Relaxed point defects in PbTeO4 (Pbcn)

Each is one defect in a periodic cell, named by the atoms that it adds and removes. Nearby atoms may have rearranged, and its site needn't be the most stable one. Unless it was free, the lattice is the bulk crystal's, which may come from another functional.

One O vacancy (O63Pb16Te16, charge +2), loosely relaxed in r2SCAN:
95
Lattice="11.5847 0 0 5.7924 0 -10.1117 0 13.0384 0" pbc="T T T"
O 7.677 0.562 -9.78
O 13.44 0.578 -9.764
O 6.907 6.907 -9.802
O 12.626 7.015 -9.742
O 12.742 4.276 -9.452
O 7.527 10.847 -9.503
O 13.21 10.883 -9.453
Pb 5.757 1.871 -8.856
Pb 8.763 8.764 -8.903
Pb 14.349 8.807 -8.942
Te 8.721 12.134 -8.871
Pb 11.583 2.189 -8.836
Te 11.557 5.583 -8.838
Te 5.618 5.924 -8.791
Te 14.436 12.151 -8.842
O 5.142 4.193 -8.579
O 9.888 10.807 -8.265
O 10.347 4.294 -8.239
O 15.589 10.832 -8.215
O 9.767 0.522 -7.94
O 15.525 0.554 -7.916
O 10.537 7.06 -7.939
O 4.594 7.177 -7.811
O 6.771 6.046 -7.259
O 7.637 12.502 -7.276
O 12.61 5.921 -7.218
O 13.393 12.557 -7.238
O 7.517 2.199 -6.986
O 13.279 2.253 -6.884
O 12.799 8.696 -6.944
O 6.958 8.751 -6.921
Te 8.696 0.897 -6.343
Te 14.454 0.919 -6.293
Pb 8.706 4.276 -6.261
Te 11.594 7.41 -6.33
Pb 11.596 10.819 -6.318
Pb 5.794 10.887 -6.323
Te 5.809 7.497 -6.191
Pb 14.341 4.286 -6.146
O 4.064 2.214 -5.68
O 9.867 2.215 -5.714
O 10.429 8.724 -5.707
O 4.667 8.808 -5.562
O 4.751 6.02 -5.38
O 10.523 5.963 -5.419
O 3.911 12.493 -5.413
O 9.729 12.491 -5.422
O 13.402 0.549 -4.691
O 7.634 0.553 -4.731
O 6.896 7.032 -4.661
O 12.642 7.021 -4.708
O 6.931 4.273 -4.393
O 12.776 4.29 -4.375
O 7.471 10.848 -4.404
O 13.258 10.829 -4.385
Pb 5.814 2.142 -3.802
Te 5.791 5.598 -3.772
Te 11.556 5.61 -3.808
Pb 2.901 8.748 -3.789
Pb 8.707 8.766 -3.815
Te 2.872 12.132 -3.793
Te 8.679 12.139 -3.805
Pb 11.557 2.165 -3.746
O 4.535 4.301 -3.221
O 10.364 4.317 -3.21
O 4.051 10.822 -3.18
O 9.858 10.83 -3.191
O 3.957 0.532 -2.905
O 9.747 0.53 -2.886
O 4.754 7.043 -2.863
O 10.533 7.108 -2.907
O 12.568 5.93 -2.159
O 1.847 12.523 -2.173
O 7.631 12.514 -2.186
O 6.821 5.9 -2.149
O 1.752 2.235 -1.884
O 7.543 2.225 -1.89
O 1.28 8.705 -1.83
O 7.021 8.678 -1.832
Pb 3.065 4.288 -1.422
Te 2.934 0.914 -1.289
Te 8.7 0.893 -1.272
Te 11.596 7.453 -1.328
Pb 5.79 10.824 -1.326
Pb 11.615 10.868 -1.278
Pb 8.664 4.271 -1.249
Te 5.805 7.396 -1.245
O 4.145 2.23 -0.725
O 4.624 8.718 -0.652
O 9.918 2.167 -0.649
O 10.506 8.78 -0.617
O 4.725 5.955 -0.352
O 3.984 12.518 -0.364
O 10.423 6.135 -0.314
O 9.735 12.484 -0.329

One O vacancy (O63Pb16Te16, charge +1, atomic moments summing to 0.8 μB), loosely relaxed in r2SCAN:
95
Lattice="11.5847 0 0 5.7924 0 -10.1117 0 13.0384 0" pbc="T T T"
O 13.426 0.532 -9.762
O 7.629 0.572 -9.778
O 6.859 7.128 -9.8
O 12.62 7.058 -9.752
O 12.758 4.303 -9.462
O 7.492 10.848 -9.464
O 13.276 10.811 -9.458
Pb 14.471 8.729 -8.864
Te 14.461 12.117 -8.857
Te 8.676 12.155 -8.853
Pb 5.641 1.989 -8.793
Pb 11.568 2.211 -8.85
Te 5.759 5.648 -8.84
Te 11.574 5.608 -8.837
Pb 8.682 8.756 -8.843
O 16.202 4.249 -8.231
O 10.379 4.305 -8.23
O 15.648 10.83 -8.224
O 9.86 10.854 -8.228
O 15.545 0.547 -7.938
O 9.721 0.57 -7.943
O 4.752 7.027 -7.917
O 10.536 7.057 -7.928
O 7.604 12.532 -7.251
O 6.882 5.976 -7.188
O 12.643 5.96 -7.234
O 13.436 12.517 -7.242
O 7.488 2.243 -6.932
O 13.305 2.227 -6.929
O 6.995 8.718 -6.917
O 12.777 8.727 -6.938
Te 8.672 0.925 -6.331
Te 14.478 0.907 -6.312
Pb 14.466 4.293 -6.328
Te 5.823 7.405 -6.296
Te 11.598 7.419 -6.322
Pb 5.798 10.802 -6.305
Pb 11.569 10.818 -6.321
Pb 8.723 4.319 -6.207
O 4.101 2.217 -5.743
O 9.869 2.215 -5.702
O 4.617 8.698 -5.719
O 10.412 8.725 -5.708
O 4.767 5.936 -5.397
O 10.564 5.965 -5.406
O 3.948 12.506 -5.415
O 9.72 12.51 -5.424
O 7.628 0.56 -4.709
O 13.433 0.555 -4.707
O 6.851 7.057 -4.666
O 12.657 7.066 -4.708
O 12.826 4.317 -4.392
O 7.498 10.84 -4.399
O 13.293 10.838 -4.399
O 6.978 4.289 -4.343
Pb 5.826 2.161 -3.785
Pb 11.589 2.208 -3.801
Te 5.799 5.614 -3.773
Te 11.614 5.62 -3.791
Pb 2.884 8.74 -3.795
Pb 8.71 8.746 -3.785
Te 2.901 12.139 -3.794
Te 8.687 12.149 -3.804
O 4.592 4.288 -3.175
O 10.429 4.304 -3.197
O 4.089 10.833 -3.195
O 9.884 10.847 -3.208
O 3.956 0.545 -2.888
O 9.742 0.557 -2.875
O 4.724 7.028 -2.862
O 10.542 7.063 -2.903
O 6.829 5.953 -2.151
O 12.631 5.971 -2.16
O 1.848 12.515 -2.186
O 7.638 12.497 -2.183
O 1.742 2.242 -1.902
O 7.515 2.212 -1.87
O 6.967 8.717 -1.871
O 1.168 8.752 -1.927
Pb 3.062 4.301 -1.439
Te 2.901 0.917 -1.278
Te 8.686 0.891 -1.264
Pb 8.669 4.316 -1.27
Te 5.782 7.418 -1.251
Te 11.574 7.451 -1.288
Pb 5.777 10.815 -1.279
Pb 11.587 10.841 -1.31
O 4.114 2.23 -0.704
O 4.589 8.723 -0.659
O 10.388 8.768 -0.695
O 9.872 2.184 -0.602
O 10.482 6.049 -0.355
O 4.732 5.959 -0.348
O 3.944 12.522 -0.349
O 9.74 12.487 -0.343

One Pb vacancy (O64Pb15Te16, charge -2), loosely relaxed in r2SCAN:
95
Lattice="11.5847 0 0 5.7924 0 -10.1117 0 13.0384 0" pbc="T T T"
O 7.626 0.512 -9.759
O 13.417 0.533 -9.77
O 12.639 7.034 -9.759
O 6.817 7.172 -9.751
O 12.773 4.284 -9.436
O 7.101 4.463 -9.394
O 7.502 10.805 -9.435
O 13.277 10.836 -9.432
Pb 14.499 8.731 -8.892
Te 8.677 12.148 -8.854
Pb 11.585 2.184 -8.847
Te 5.789 5.623 -8.848
Te 11.583 5.591 -8.848
Pb 8.669 8.734 -8.816
Te 14.489 12.144 -8.845
O 10.387 4.286 -8.267
O 16.058 4.465 -8.308
O 9.884 10.834 -8.266
O 15.662 10.8 -8.263
O 9.754 0.533 -7.93
O 15.544 0.506 -7.94
O 10.53 7.037 -7.939
O 4.764 7.175 -7.95
O 12.628 5.946 -7.232
O 6.807 6.012 -7.201
O 7.679 12.453 -7.211
O 13.423 12.477 -7.229
O 13.319 2.197 -6.981
O 12.766 8.701 -6.946
O 6.995 8.764 -6.894
O 7.513 2.187 -6.815
Pb 8.593 4.232 -6.436
Pb 14.575 4.278 -6.424
Pb 11.591 10.816 -6.364
Pb 5.804 10.875 -6.355
Te 8.711 0.887 -6.302
Te 14.503 0.9 -6.349
Te 11.582 7.396 -6.325
Te 5.778 7.462 -6.321
O 4.053 2.209 -5.671
O 9.942 2.163 -5.696
O 10.393 8.713 -5.734
O 4.615 8.784 -5.693
O 4.711 6.022 -5.405
O 10.533 5.965 -5.398
O 9.753 12.445 -5.403
O 3.961 12.494 -5.399
O 7.651 0.482 -4.692
O 13.434 0.548 -4.727
O 6.816 7.096 -4.694
O 12.643 7.067 -4.716
O 6.964 4.338 -4.461
O 12.758 4.307 -4.388
O 7.506 10.778 -4.416
O 13.305 10.839 -4.42
Pb 5.8 2.23 -3.85
Te 5.782 5.626 -3.805
Te 11.596 5.624 -3.783
Pb 8.689 8.695 -3.797
Pb 2.895 8.757 -3.797
Te 8.687 12.088 -3.794
Te 2.895 12.156 -3.794
Pb 11.576 2.227 -3.733
O 4.616 4.311 -3.197
O 4.066 10.837 -3.166
O 9.866 10.775 -3.173
O 10.411 4.339 -3.124
O 3.944 0.545 -2.86
O 9.729 0.478 -2.896
O 4.737 7.072 -2.872
O 10.563 7.098 -2.895
O 6.846 5.966 -2.191
O 12.667 6.019 -2.182
O 7.62 12.446 -2.185
O 1.83 12.497 -2.189
O 1.746 2.211 -1.916
O 7.441 2.163 -1.894
O 6.991 8.713 -1.853
O 1.183 8.782 -1.897
Te 8.668 0.883 -1.288
Te 5.799 7.4 -1.263
Te 11.601 7.464 -1.27
Te 2.878 0.9 -1.237
Pb 2.805 4.277 -1.157
Pb 5.788 10.819 -1.226
Pb 11.573 10.875 -1.242
Pb 8.788 4.226 -1.149
O 9.87 2.179 -0.773
O 10.385 8.767 -0.696
O 4.065 2.194 -0.609
O 4.616 8.706 -0.642
O 4.749 5.952 -0.356
O 10.568 6.017 -0.387
O 9.696 12.447 -0.378
O 3.954 12.474 -0.359

One Pb vacancy (O64Pb15Te16, charge -1, atomic moments summing to 0.9 μB), loosely relaxed in r2SCAN:
95
Lattice="11.5847 0 0 5.7924 0 -10.1117 0 13.0384 0" pbc="T T T"
O 7.628 0.537 -9.759
O 13.413 0.538 -9.777
O 12.628 7.032 -9.76
O 6.83 7.143 -9.752
O 7.516 10.821 -9.456
O 12.777 4.279 -9.447
O 7.08 4.423 -9.45
O 13.275 10.843 -9.42
Te 5.802 5.623 -8.852
Pb 14.487 8.748 -8.882
Te 8.679 12.165 -8.857
Pb 11.587 2.176 -8.849
Te 11.585 5.585 -8.847
Pb 8.679 8.756 -8.815
Te 14.488 12.157 -8.842
O 16.132 4.402 -8.261
O 9.894 10.852 -8.281
O 10.399 4.275 -8.243
O 15.651 10.81 -8.243
O 9.752 0.548 -7.921
O 15.544 0.524 -7.94
O 10.531 7.025 -7.938
O 4.752 7.128 -7.948
O 12.64 5.945 -7.236
O 6.818 5.995 -7.209
O 7.676 12.458 -7.215
O 13.415 12.51 -7.229
O 13.326 2.232 -6.995
O 12.762 8.704 -6.958
O 6.975 8.749 -6.91
O 7.514 2.194 -6.803
Te 14.504 0.919 -6.353
Pb 8.614 4.21 -6.385
Pb 14.56 4.266 -6.445
Pb 11.588 10.828 -6.369
Pb 5.8 10.866 -6.351
Te 8.705 0.883 -6.293
Te 5.77 7.446 -6.322
Te 11.583 7.4 -6.328
O 9.933 2.163 -5.67
O 4.04 2.251 -5.67
O 10.39 8.708 -5.735
O 4.598 8.759 -5.701
O 4.7 5.989 -5.403
O 10.547 5.957 -5.399
O 9.751 12.442 -5.401
O 3.97 12.534 -5.39
O 7.642 0.469 -4.691
O 13.436 0.58 -4.733
O 6.799 7.079 -4.695
O 12.653 7.069 -4.721
O 6.931 4.32 -4.448
O 12.785 4.301 -4.429
O 7.512 10.761 -4.42
O 13.308 10.872 -4.421
Pb 5.807 2.197 -3.858
Te 5.761 5.619 -3.791
Te 11.621 5.616 -3.796
Pb 8.686 8.689 -3.793
Pb 2.894 8.788 -3.794
Te 8.685 12.076 -3.794
Te 2.895 12.189 -3.79
Pb 11.571 2.201 -3.73
O 4.601 4.298 -3.151
O 9.86 10.759 -3.171
O 4.063 10.87 -3.156
O 10.449 4.32 -3.134
O 9.73 0.466 -2.896
O 3.943 0.583 -2.854
O 4.717 7.062 -2.866
O 10.577 7.073 -2.894
O 6.833 5.965 -2.189
O 12.685 5.997 -2.186
O 7.619 12.438 -2.186
O 1.82 12.543 -2.192
O 7.442 2.16 -1.915
O 1.756 2.264 -1.92
O 6.975 8.715 -1.856
O 1.187 8.763 -1.894
Te 8.668 0.876 -1.294
Te 5.788 7.401 -1.261
Te 11.604 7.449 -1.27
Te 2.874 0.928 -1.236
Pb 8.772 4.204 -1.202
Pb 2.83 4.274 -1.166
Pb 5.784 10.826 -1.212
Pb 11.572 10.868 -1.248
O 9.861 2.184 -0.781
O 10.394 8.746 -0.683
O 4.052 2.245 -0.598
O 4.603 8.698 -0.634
O 4.74 5.934 -0.353
O 10.571 5.989 -0.381
O 9.697 12.448 -0.373
O 3.964 12.524 -0.356

One Te vacancy (O64Pb16Te15, charge -6), loosely relaxed in r2SCAN:
95
Lattice="11.5847 0 0 5.7924 0 -10.1117 0 13.0384 0" pbc="T T T"
O 7.272 7.193 -10.062
O 7.672 0.521 -9.758
O 13.465 0.572 -9.781
O 12.666 7.02 -9.75
O 7.619 10.797 -9.578
O 12.787 4.291 -9.368
O 13.115 10.913 -9.319
O 7.437 3.878 -8.984
Pb 14.765 8.544 -9.017
Te 8.74 12.121 -8.901
Pb 11.585 2.216 -8.843
Pb 5.793 2.349 -8.845
Te 11.586 5.615 -8.849
Te 14.424 12.124 -8.798
O 15.734 3.879 -8.705
Pb 8.41 8.547 -8.691
O 10.037 10.897 -8.379
O 10.381 4.294 -8.333
O 15.537 10.794 -8.121
O 15.502 0.516 -7.937
O 9.714 0.555 -7.916
O 10.507 7.023 -7.95
O 15.9 7.206 -7.634
O 7.701 12.337 -7.26
O 12.586 5.94 -7.219
O 6.94 6.346 -7.222
O 13.366 12.596 -7.198
O 6.684 8.947 -7.093
O 13.292 2.29 -7.002
O 12.736 8.68 -6.963
Pb 8.241 4.436 -6.935
Pb 14.731 4.432 -6.829
O 7.357 1.997 -6.689
Pb 11.6 10.772 -6.502
Te 5.686 7.448 -6.407
Te 8.677 0.774 -6.255
Te 14.464 1.013 -6.348
Te 11.552 7.397 -6.316
Pb 5.724 10.817 -6.171
O 4.123 2.294 -5.825
O 10.351 8.738 -5.778
O 9.898 1.99 -5.609
O 4.732 5.957 -5.379
O 10.462 6.036 -5.383
O 4.716 8.807 -5.448
O 9.71 12.252 -5.429
O 3.921 12.623 -5.404
O 7.622 0.286 -4.664
O 13.436 0.713 -4.697
O 12.642 7.069 -4.739
O 6.76 7.172 -4.676
O 6.996 4.394 -4.557
O 12.599 4.297 -4.47
O 7.505 10.601 -4.405
O 13.288 10.977 -4.398
Pb 5.919 2.353 -3.916
Te 5.831 5.654 -3.818
Te 11.541 5.655 -3.767
Pb 8.688 8.481 -3.796
Pb 2.895 8.787 -3.797
Te 8.685 11.906 -3.791
Te 2.894 12.282 -3.792
Pb 11.455 2.352 -3.654
O 9.855 10.595 -3.169
O 4.079 10.973 -3.183
O 4.771 4.299 -3.112
O 10.371 4.398 -3.03
O 9.759 0.281 -2.922
O 3.946 0.709 -2.886
O 10.618 7.178 -2.91
O 4.735 7.073 -2.846
O 6.914 6.032 -2.205
O 12.638 5.951 -2.203
O 7.66 12.267 -2.155
O 1.868 12.629 -2.18
O 12.67 8.802 -2.135
O 7.497 2.004 -1.98
O 1.678 2.3 -1.755
O 7.036 8.735 -1.813
Pb 11.655 10.816 -1.423
Te 8.708 0.779 -1.332
Te 5.831 7.398 -1.273
Te 2.918 1.014 -1.237
Te 11.693 7.448 -1.176
Pb 5.778 10.774 -1.101
O 10.037 1.995 -0.904
Pb 2.646 4.438 -0.747
O 4.097 2.284 -0.582
Pb 9.14 4.436 -0.642
O 4.651 8.684 -0.622
O 10.707 8.952 -0.483
O 4.794 5.945 -0.368
O 10.428 6.356 -0.363
O 4.008 12.587 -0.388
O 9.674 12.336 -0.326

One Te vacancy (O64Pb16Te15, charge -5, atomic moments summing to 0.9 μB), loosely relaxed in r2SCAN:
95
Lattice="11.5847 0 0 5.7924 0 -10.1117 0 13.0384 0" pbc="T T T"
O 7.292 7.133 -10.058
O 7.601 0.547 -9.757
O 13.514 0.595 -9.766
O 12.673 7.032 -9.745
O 7.583 10.807 -9.568
O 12.8 4.303 -9.356
O 13.151 10.934 -9.317
O 7.418 3.778 -8.996
Pb 14.748 8.553 -8.978
Pb 5.794 2.353 -8.851
Te 8.701 12.133 -8.896
Pb 11.584 2.237 -8.842
Te 11.585 5.626 -8.85
Te 14.466 12.139 -8.797
O 15.752 3.775 -8.699
Pb 8.424 8.553 -8.729
O 10.005 10.918 -8.376
O 10.367 4.306 -8.344
O 15.579 10.808 -8.127
O 10.501 7.037 -7.956
O 15.573 0.548 -7.936
O 9.662 0.582 -7.929
O 15.875 7.144 -7.639
O 7.659 12.347 -7.256
O 12.573 5.951 -7.213
O 6.879 6.231 -7.224
O 13.431 12.611 -7.196
O 6.69 8.873 -7.101
O 13.325 2.297 -7
O 12.726 8.695 -6.966
Pb 8.228 4.405 -6.861
O 7.28 1.996 -6.763
Pb 14.703 4.431 -6.792
Pb 11.599 10.784 -6.508
Te 5.67 7.393 -6.417
Te 8.625 0.792 -6.274
Te 14.51 1.027 -6.341
Te 11.538 7.413 -6.32
Pb 5.72 10.763 -6.175
O 4.139 2.336 -5.804
O 10.347 8.761 -5.778
O 9.794 2.07 -5.648
O 4.7 8.759 -5.469
O 4.714 5.922 -5.352
O 10.442 6.049 -5.387
O 9.697 12.313 -5.435
O 3.96 12.645 -5.387
O 7.603 0.331 -4.661
O 13.458 0.721 -4.711
O 6.768 7.141 -4.695
O 12.622 7.078 -4.741
O 12.587 4.306 -4.527
O 6.99 4.368 -4.535
O 7.507 10.639 -4.395
O 13.302 10.981 -4.418
Pb 5.902 2.35 -3.83
Te 5.837 5.652 -3.802
Te 11.534 5.652 -3.785
Pb 8.687 8.51 -3.797
Pb 2.895 8.786 -3.799
Te 8.686 11.948 -3.79
Te 2.896 12.286 -3.791
Pb 11.474 2.349 -3.744
O 9.858 10.634 -3.181
O 4.072 10.976 -3.167
O 4.782 4.307 -3.06
O 10.377 4.371 -3.053
O 9.778 0.327 -2.922
O 3.927 0.716 -2.87
O 10.609 7.147 -2.892
O 4.754 7.082 -2.844
O 12.656 5.916 -2.233
O 6.933 6.046 -2.201
O 1.833 12.646 -2.196
O 12.684 8.755 -2.115
O 7.676 12.323 -2.146
O 7.6 2.08 -1.939
O 1.66 2.334 -1.776
O 7.037 8.758 -1.811
Pb 11.662 10.761 -1.416
Te 8.759 0.794 -1.31
Te 5.842 7.413 -1.268
Te 2.873 1.024 -1.242
Te 11.708 7.39 -1.169
Pb 5.783 10.786 -1.092
O 10.11 1.996 -0.826
Pb 2.674 4.433 -0.79
Pb 9.148 4.403 -0.723
O 4.06 2.291 -0.581
O 4.66 8.698 -0.617
O 10.698 8.875 -0.481
O 4.804 5.954 -0.374
O 10.487 6.239 -0.364
O 3.946 12.601 -0.385
O 9.717 12.348 -0.326

One interstitial O atom (O65Pb16Te16, charge -2), loosely relaxed in r2SCAN:
97
Lattice="11.5847 0 0 5.7924 0 -10.1117 0 13.0384 0" pbc="T T T"
O 7.396 0.136 -9.881
O 13.46 0.596 -9.755
O 8.575 2.3 -9.793
O 12.655 7.051 -9.729
O 6.78 7.164 -9.734
O 12.712 4.275 -9.507
O 7.548 10.625 -9.454
O 13.293 10.876 -9.486
O 6.968 4.461 -9.411
Pb 11.309 2.218 -9.115
Pb 6.229 2.192 -8.979
Pb 14.488 8.781 -8.925
Te 8.621 12.059 -8.865
Te 11.586 5.6 -8.846
Te 5.728 5.704 -8.806
Pb 8.691 8.664 -8.776
Te 14.48 12.175 -8.839
O 10.338 4.327 -8.3
O 9.865 10.797 -8.259
O 16.139 4.412 -8.205
O 15.654 10.838 -8.243
O 9.67 0.467 -7.91
O 15.528 0.532 -7.89
O 10.554 7.039 -7.913
O 4.721 7.186 -7.904
O 13.387 12.479 -7.252
O 12.63 5.911 -7.218
O 6.822 6.068 -7.212
O 7.589 12.41 -7.226
O 7.45 2.143 -6.905
O 13.276 2.205 -6.935
O 12.782 8.682 -6.911
O 6.96 8.817 -6.902
Te 8.646 0.834 -6.305
Te 14.427 0.886 -6.302
Pb 8.629 4.247 -6.292
Pb 14.509 4.224 -6.287
Te 11.592 7.379 -6.301
Te 5.789 7.503 -6.289
Pb 11.595 10.795 -6.31
Pb 5.727 10.897 -6.25
O 9.804 2.163 -5.692
O 10.405 8.691 -5.696
O 4.6 8.798 -5.664
O 3.999 2.16 -5.59
O 10.528 5.936 -5.389
O 4.76 6.055 -5.391
O 3.847 12.434 -5.397
O 9.703 12.431 -5.396
O 7.599 0.481 -4.695
O 13.33 0.481 -4.729
O 12.631 7.029 -4.687
O 6.855 7.158 -4.684
O 12.748 4.292 -4.379
O 7.045 4.403 -4.382
O 13.236 10.78 -4.392
O 7.459 10.8 -4.324
Pb 11.613 2.177 -3.795
Te 11.575 5.598 -3.759
Te 5.831 5.672 -3.787
Pb 2.882 8.719 -3.786
Te 8.663 12.117 -3.76
Pb 8.702 8.742 -3.715
Te 2.818 12.108 -3.748
Pb 5.62 2.184 -3.501
O 4.617 4.404 -3.2
O 4.002 10.761 -3.164
O 10.384 4.306 -3.143
O 9.858 10.825 -3.147
O 3.905 0.43 -2.894
O 9.738 0.521 -2.889
O 4.795 7.148 -2.863
O 10.524 7.065 -2.881
O 6.875 6.026 -2.158
O 1.806 12.491 -2.162
O 1.794 2.216 -2.088
O 12.61 5.981 -2.139
O 7.632 12.517 -2.144
O 7.554 2.237 -1.862
O 1.17 8.749 -1.887
O 7.017 8.771 -1.789
Te 8.727 0.921 -1.256
O 4.578 2.148 -1.321
Te 11.564 7.459 -1.264
Pb 5.757 10.856 -1.267
Te 2.955 1.046 -1.186
Pb 8.73 4.284 -1.228
Te 5.815 7.448 -1.232
Pb 11.686 10.921 -1.19
Pb 2.893 4.254 -1.107
O 9.954 2.211 -0.722
O 10.355 8.762 -0.702
O 4.642 8.757 -0.6
O 4.749 6.016 -0.343
O 10.493 6.041 -0.328
O 9.753 12.507 -0.339
O 3.974 12.612 -0.271

One interstitial O atom (O65Pb16Te16, charge -1, atomic moments summing to 0.9 μB), loosely relaxed in r2SCAN:
97
Lattice="11.5847 0 0 5.7924 0 -10.1117 0 13.0384 0" pbc="T T T"
O 9.058 2.346 -9.859
O 7.53 0.379 -9.823
O 13.459 0.589 -9.758
O 6.816 7.06 -9.751
O 12.65 7.075 -9.748
O 6.93 4.321 -9.452
O 12.747 4.314 -9.473
O 7.522 10.755 -9.483
O 13.299 10.859 -9.491
Pb 11.434 2.231 -8.937
Pb 14.478 8.767 -8.865
Te 8.644 12.121 -8.851
Pb 5.839 2.19 -8.845
Te 5.751 5.625 -8.828
Te 11.598 5.63 -8.83
Pb 8.683 8.723 -8.836
Te 14.471 12.163 -8.842
O 10.405 4.346 -8.202
O 16.171 4.31 -8.204
O 9.842 10.815 -8.246
O 15.649 10.847 -8.224
O 9.711 0.483 -7.875
O 15.511 0.548 -7.889
O 4.717 7.088 -7.934
O 10.555 7.087 -7.926
O 13.379 12.488 -7.256
O 6.822 5.994 -7.229
O 12.647 5.98 -7.214
O 7.586 12.46 -7.231
O 7.48 2.179 -6.927
O 13.259 2.2 -6.903
O 12.774 8.733 -6.894
O 6.948 8.763 -6.941
Te 8.644 0.863 -6.293
Te 14.416 0.873 -6.285
Pb 14.467 4.247 -6.262
Pb 8.652 4.26 -6.28
Te 11.582 7.424 -6.303
Te 5.776 7.451 -6.324
Pb 11.564 10.829 -6.306
Pb 5.733 10.857 -6.273
O 9.823 2.172 -5.666
O 10.393 8.728 -5.695
O 4.584 8.753 -5.717
O 4.008 2.158 -5.612
O 4.734 6.019 -5.411
O 10.512 5.976 -5.403
O 3.83 12.415 -5.407
O 9.688 12.445 -5.385
O 7.593 0.511 -4.682
O 13.333 0.489 -4.701
O 6.832 7.109 -4.709
O 12.613 7.051 -4.683
O 6.982 4.35 -4.371
O 12.727 4.3 -4.396
O 7.442 10.815 -4.327
O 13.195 10.792 -4.335
Pb 11.591 2.192 -3.77
Te 11.552 5.612 -3.783
Te 5.786 5.655 -3.796
Pb 2.871 8.709 -3.799
Pb 8.676 8.735 -3.756
Te 8.652 12.123 -3.759
Te 2.818 12.099 -3.741
Pb 5.664 2.222 -3.579
O 10.359 4.313 -3.181
O 4.559 4.389 -3.219
O 4.008 10.754 -3.18
O 9.835 10.815 -3.15
O 3.929 0.426 -2.921
O 9.749 0.517 -2.874
O 4.758 7.122 -2.87
O 10.511 7.067 -2.866
O 6.838 6.001 -2.171
O 12.596 5.958 -2.162
O 1.848 12.503 -2.118
O 7.634 12.517 -2.137
O 1.83 2.231 -1.979
O 7.581 2.237 -1.897
O 1.183 8.713 -1.859
O 6.992 8.75 -1.839
O 4.633 2.115 -1.357
Te 8.727 0.917 -1.255
Pb 8.684 4.312 -1.264
Te 11.565 7.423 -1.251
Pb 5.766 10.842 -1.3
Pb 11.647 10.867 -1.259
Te 3.006 0.996 -1.212
Pb 2.859 4.327 -1.172
Te 5.797 7.44 -1.245
O 9.934 2.218 -0.671
O 10.387 8.735 -0.648
O 4.624 8.753 -0.626
O 4.747 6.004 -0.329
O 10.498 5.985 -0.333
O 9.765 12.515 -0.326
O 4.011 12.595 -0.276

One interstitial Pb atom (O64Pb17Te16, charge +4), loosely relaxed in r2SCAN:
97
Lattice="11.5847 0 0 5.7924 0 -10.1117 0 13.0384 0" pbc="T T T"
O 7.644 0.705 -9.752
O 12.906 7.188 -9.815
O 13.365 0.229 -9.746
O 6.533 7.147 -9.707
O 6.629 4.353 -9.582
O 13.024 4.375 -9.513
O 13.345 10.492 -9.484
O 7.507 10.928 -9.467
Pb 11.965 2.176 -8.978
Pb 8.687 3.362 -8.861
Te 5.521 5.667 -8.864
Te 11.852 5.668 -8.852
Pb 14.479 8.652 -8.858
Pb 8.685 8.837 -8.86
Te 14.479 11.888 -8.856
Te 8.695 12.238 -8.857
Pb 5.411 2.175 -8.733
O 15.935 4.373 -8.201
O 15.61 10.491 -8.225
O 9.875 10.921 -8.243
O 10.742 4.352 -8.138
O 15.596 0.23 -7.965
O 9.753 0.696 -7.955
O 10.84 7.145 -8.004
O 16.047 7.188 -7.899
O 6.591 5.985 -7.285
O 12.941 6.02 -7.26
O 13.467 12.299 -7.248
O 7.675 12.577 -7.225
O 13.423 2.062 -7.09
O 13.143 8.729 -7.064
O 7.567 2.299 -6.916
O 6.914 8.712 -6.943
Te 14.54 0.745 -6.374
Te 11.868 7.459 -6.388
Te 8.721 0.959 -6.302
Te 5.696 7.455 -6.299
Pb 5.862 10.839 -6.334
Pb 11.561 10.946 -6.251
Pb 14.568 4.223 -6.213
O 4.209 2.042 -5.884
O 10.718 8.783 -5.802
Pb 8.843 4.43 -5.675
O 9.875 2.264 -5.613
O 4.62 8.78 -5.557
O 10.761 6.046 -5.528
O 4.685 5.991 -5.388
O 3.951 12.383 -5.383
O 9.792 12.565 -5.411
O 13.445 0.528 -4.771
O 6.844 6.992 -4.762
O 7.672 0.574 -4.696
O 12.772 7.123 -4.672
O 7.529 10.857 -4.514
O 13.267 10.82 -4.32
O 7.007 4.254 -4.248
O 12.905 4.412 -4.06
Pb 8.643 8.76 -3.935
Pb 5.795 2.089 -3.803
Pb 11.589 2.158 -3.793
Te 5.792 5.616 -3.803
Te 11.585 5.732 -3.8
Te 2.878 12.136 -3.77
Te 8.709 12.132 -3.829
Pb 2.947 8.763 -3.675
O 10.268 4.41 -3.535
O 4.578 4.253 -3.36
O 9.9 10.812 -3.273
O 4.057 10.857 -3.089
O 3.927 0.573 -2.901
O 10.397 7.121 -2.927
O 9.732 0.52 -2.824
O 4.738 6.989 -2.842
O 6.897 5.989 -2.216
O 7.637 12.384 -2.218
O 1.803 12.576 -2.184
O 12.408 6.05 -2.071
O 1.732 2.272 -1.981
O 6.965 8.776 -2.049
Pb 2.75 4.443 -1.928
O 12.449 8.786 -1.798
O 7.382 2.042 -1.712
Pb 8.6 4.226 -1.387
Pb 11.612 10.952 -1.362
Te 2.884 0.964 -1.293
Te 5.885 7.454 -1.306
Pb 5.727 10.836 -1.276
Te 8.634 0.743 -1.222
Te 11.3 7.462 -1.211
O 4.044 2.296 -0.677
O 4.669 8.715 -0.666
O 9.755 2.058 -0.507
O 10.022 8.728 -0.538
O 3.925 12.574 -0.375
O 4.988 5.986 -0.319
O 10.225 6.02 -0.344
O 9.703 12.295 -0.349
